Relaxed structures: Pm-3m ThRh3(100) on I4/mmm TiAl3(001)

4 cells of ThRh3(100) on 5 of TiAl3(001), with [001] along [120]; the film is strained by +4.2% and +4.2% in the plane and −4.0% along its normal. The learned potential PET-MAD placed the film on the substrate, for up to three pairs of terminations. DFT then relaxed up to 6 Å on each side of the interface, with the rest of the substrate held and the rest of the film rigid, and the same atoms of each slab alone.

The interface (45 Al, 36 Rh, 12 Th and 15 Ti atoms), relaxed in r2SCAN+rVV10:
108
Lattice="3.8156 7.6313 0 -7.6313 3.8156 0 0 0 35.84" pbc="T T F"
Al -3.818 3.811 6.834
Al -0.002 3.811 6.834
Al -3.818 7.626 6.834
Al -0.002 7.627 6.834
Al 3.814 7.626 6.834
Ti -1.91 1.902 6.939
Ti -5.726 5.718 6.939
Ti -1.91 5.718 6.939
Ti 1.906 5.718 6.939
Ti -1.91 9.534 6.939
Al -3.817 1.909 8.985
Al -0.001 1.909 8.985
Al -5.727 3.814 8.984
Al -1.912 3.814 8.984
Al 1.904 3.814 8.984
Al -3.817 5.724 8.985
Al -0.001 5.724 8.985
Al -1.912 7.63 8.984
Al 1.904 7.63 8.984
Al -3.817 9.54 8.985
Al -1.909 1.908 11.123
Al -5.725 5.723 11.123
Al -1.909 5.723 11.123
Al 1.906 5.723 11.123
Al -1.909 9.539 11.123
Ti 0 0 11.186
Ti -3.816 3.816 11.186
Ti 0 3.816 11.186
Ti -3.816 7.631 11.186
Ti 0 7.631 11.186
Al 0.005 1.912 13.294
Al -5.723 3.816 13.3
Al -1.912 3.821 13.294
Al 1.909 3.82 13.291
Al -3.821 5.725 13.291
Al 0 5.723 13.3
Al -1.909 7.626 13.291
Al 1.912 7.626 13.294
Al -3.811 9.537 13.291
Al -0.005 9.535 13.294
Ti -1.907 1.908 15.423
Al -7.626 3.82 15.413
Al -3.819 3.812 15.413
Al -0.005 3.82 15.41
Al -3.815 7.631 15.362
Al 0.007 7.627 15.41
Ti -5.719 5.726 15.456
Ti -1.909 5.73 15.455
Ti 1.91 5.718 15.455
Ti -1.911 9.537 15.456
Al -3.764 1.925 17.509
Al -0.049 1.892 17.509
Al -1.892 3.774 17.505
Al 1.87 3.828 17.452
Al -3.83 5.691 17.457
Al -1.868 7.619 17.453
Al 1.895 7.673 17.504
Al -3.799 9.572 17.457
Al -5.722 3.817 17.637
Al 0.001 5.724 17.637
Rh -1.958 9.393 19.048
Rh 2.054 5.656 19.052
Rh -2.052 5.792 19.052
Rh -5.669 5.872 19.052
Rh -0.117 0.081 19.189
Rh -3.696 3.735 19.192
Rh -0.094 3.7 19.194
Rh 0.099 7.748 19.194
Th -3.815 7.637 20.926
Th -1.908 1.912 20.959
Th -5.725 3.82 21.26
Th -0.001 5.728 21.262
Rh 0.982 2.817 21.463
Rh -2.813 4.803 21.463
Rh 2.81 6.655 21.462
Rh -0.982 8.642 21.459
Rh -0.04 0.967 23.11
Rh -3.778 2.86 23.11
Rh -0.963 3.782 23.11
Rh 1.959 4.704 23.105
Rh -4.697 5.78 23.104
Rh -1.959 6.756 23.105
Rh 0.96 7.676 23.111
Rh -2.935 9.494 23.104
Th -1.91 1.913 25.073
Rh 0.955 2.869 25.069
Th -5.726 3.821 25.073
Rh -2.861 4.777 25.069
Th -0.002 5.729 25.073
Rh 2.863 6.685 25.069
Th -3.818 7.637 25.073
Rh -0.953 8.593 25.069
Rh -0.003 0.955 27.084
Rh -3.818 2.863 27.084
Rh -0.951 3.823 27.086
Rh 1.905 4.771 27.084
Rh -4.767 5.731 27.086
Rh -1.911 6.678 27.084
Rh 0.957 7.639 27.086
Rh -2.859 9.547 27.086
Rh 0.955 2.864 28.818
Rh -2.86 4.771 28.818
Rh 2.863 6.679 28.818
Rh -0.953 8.587 28.818
Th -1.909 1.917 28.997
Th -5.725 3.825 28.997
Th -0.002 5.732 28.997
Th -3.817 7.64 28.997

The strained slab of Pm-3m ThRh3(100) alone (36 Rh and 12 Th atoms), relaxed in r2SCAN+rVV10:
48
Lattice="3.8156 7.6313 0 -7.6313 3.8156 0 0 0 23.04" pbc="T T F"
Rh -1.389 3.965 6.585
Rh -4.478 5.387 6.592
Rh 0.007 7.746 6.627
Rh 1.863 5.824 6.652
Rh -2.16 6.37 6.657
Rh -2.313 9.021 6.692
Rh -3.808 2.761 6.845
Rh 1.175 3.25 6.966
Th -1.813 1.823 8.423
Th -5.824 3.849 8.464
Th -3.88 7.64 8.508
Th -0.044 5.697 8.576
Rh -2.898 4.765 8.736
Rh 2.901 6.633 8.803
Rh -0.894 8.698 8.874
Rh 0.92 2.857 9.339
Rh -3.774 2.906 10.503
Rh -1.922 6.724 10.538
Rh 0.999 7.678 10.544
Rh -0.05 0.837 10.582
Rh -1.099 3.859 10.594
Rh 1.955 4.856 10.646
Rh -4.682 5.655 10.586
Rh -2.831 9.546 10.55
Th -1.907 1.917 12.517
Rh 0.958 2.873 12.514
Th -5.723 3.825 12.517
Rh -2.858 4.781 12.514
Th 0.001 5.732 12.517
Rh 2.866 6.688 12.514
Th -3.815 7.64 12.517
Rh -0.95 8.596 12.514
Rh 0 0.958 14.529
Rh -3.816 2.866 14.529
Rh -0.948 3.827 14.531
Rh 1.908 4.774 14.529
Rh -4.764 5.734 14.531
Rh -1.908 6.682 14.529
Rh 0.96 7.642 14.531
Rh -2.856 9.55 14.531
Rh 0.958 2.867 16.262
Rh -2.857 4.775 16.262
Rh 2.866 6.683 16.262
Rh -0.95 8.591 16.262
Th -1.907 1.92 16.442
Th -5.722 3.828 16.442
Th 0.001 5.736 16.442
Th -3.814 7.644 16.442

The interface (45 Al, 36 Rh, 12 Th and 15 Ti atoms), relaxed in r2SCAN+rVV10:
108
Lattice="3.8156 7.6313 0 -7.6313 3.8156 0 0 0 35.84" pbc="T T F"
Al -3.816 1.908 6.798
Al 0 1.908 6.798
Al -5.726 3.818 6.797
Al -1.91 3.818 6.797
Al 1.906 3.818 6.797
Al -3.816 5.724 6.798
Al 0 5.724 6.798
Al -1.91 7.633 6.797
Al 1.906 7.633 6.797
Al -3.816 9.539 6.798
Ti -7.63 3.814 8.837
Ti -3.815 3.814 8.837
Ti 0.001 3.814 8.837
Ti -3.815 7.63 8.837
Ti 0.001 7.63 8.837
Al -1.908 1.907 8.896
Al -5.724 5.723 8.896
Al -1.908 5.723 8.896
Al 1.907 5.723 8.896
Al -1.908 9.539 8.896
Al -3.816 1.907 10.983
Al 0 1.907 10.983
Al -5.724 3.816 10.982
Al -1.909 3.816 10.982
Al 1.907 3.816 10.982
Al -3.816 5.723 10.983
Al 0 5.723 10.983
Al -1.909 7.632 10.982
Al 1.907 7.632 10.982
Al -3.816 9.538 10.983
Ti -1.913 1.913 13.107
Al -7.625 3.819 13.107
Al -3.822 3.82 13.107
Al 0.005 3.807 13.107
Ti -5.724 5.721 13.113
Ti -1.904 5.714 13.107
Ti 1.915 5.726 13.107
Al -3.823 7.623 13.107
Al -0.001 7.629 13.087
Ti -1.916 9.533 13.107
Al 0.038 1.891 15.238
Al -1.909 3.812 15.233
Al -5.712 3.851 15.238
Al -3.855 5.733 15.238
Al 0.003 5.728 15.202
Al -5.737 7.589 15.237
Al -1.9 7.624 15.202
Al 1.898 7.631 15.202
Al -3.817 9.535 15.233
Al -0.004 9.527 15.202
Al -1.88 1.804 17.176
Al 1.808 5.689 17.177
Al -1.937 5.817 17.177
Al -1.81 9.562 17.177
Ti -3.701 3.82 17.462
Ti -0.116 3.8 17.463
Ti -0.001 7.626 17.506
Ti -3.827 7.741 17.462
Ti -3.806 11.326 17.462
Al -5.725 5.718 17.75
Rh -0.294 1.661 19.079
Rh -5.484 3.516 19.078
Rh 1.665 4.102 19.079
Rh -3.524 5.959 19.078
Rh -3.215 1.929 19.232
Rh -0.604 5.69 19.235
Rh 1.935 7.024 19.232
Rh -1.935 8.227 19.235
Th -1.908 3.805 21.047
Th -3.816 9.529 21.047
Th -5.723 5.713 21.217
Th 0.001 7.621 21.366
Rh -0.999 0.945 21.49
Rh -4.772 2.803 21.489
Rh 0.956 4.804 21.492
Rh -2.813 6.663 21.49
Rh -0.013 2.875 23.129
Rh -6.702 3.788 23.129
Rh -3.801 4.733 23.128
Rh -4.743 7.634 23.128
Rh -2.822 1.964 23.195
Rh -0.993 5.644 23.196
Rh 1.975 6.628 23.195
Rh -1.974 8.613 23.195
Rh -0.951 0.944 25.123
Rh -4.767 2.852 25.123
Th -1.909 3.804 25.127
Rh 0.956 4.76 25.123
Th -5.724 5.712 25.127
Rh -2.859 6.668 25.123
Th -0.001 7.619 25.127
Th -3.816 9.527 25.127
Rh -2.857 1.898 27.14
Rh -0.001 2.845 27.139
Rh -6.673 3.806 27.14
Rh -3.817 4.753 27.139
Rh -0.95 5.714 27.14
Rh 1.906 6.661 27.139
Rh -4.765 7.621 27.14
Rh -1.909 8.569 27.139
Rh -0.951 0.938 28.872
Rh -4.767 2.846 28.872
Rh 0.957 4.754 28.872
Rh -2.859 6.662 28.872
Th -1.908 3.807 29.052
Th -5.724 5.715 29.052
Th 0 7.623 29.052
Th -3.816 9.531 29.052
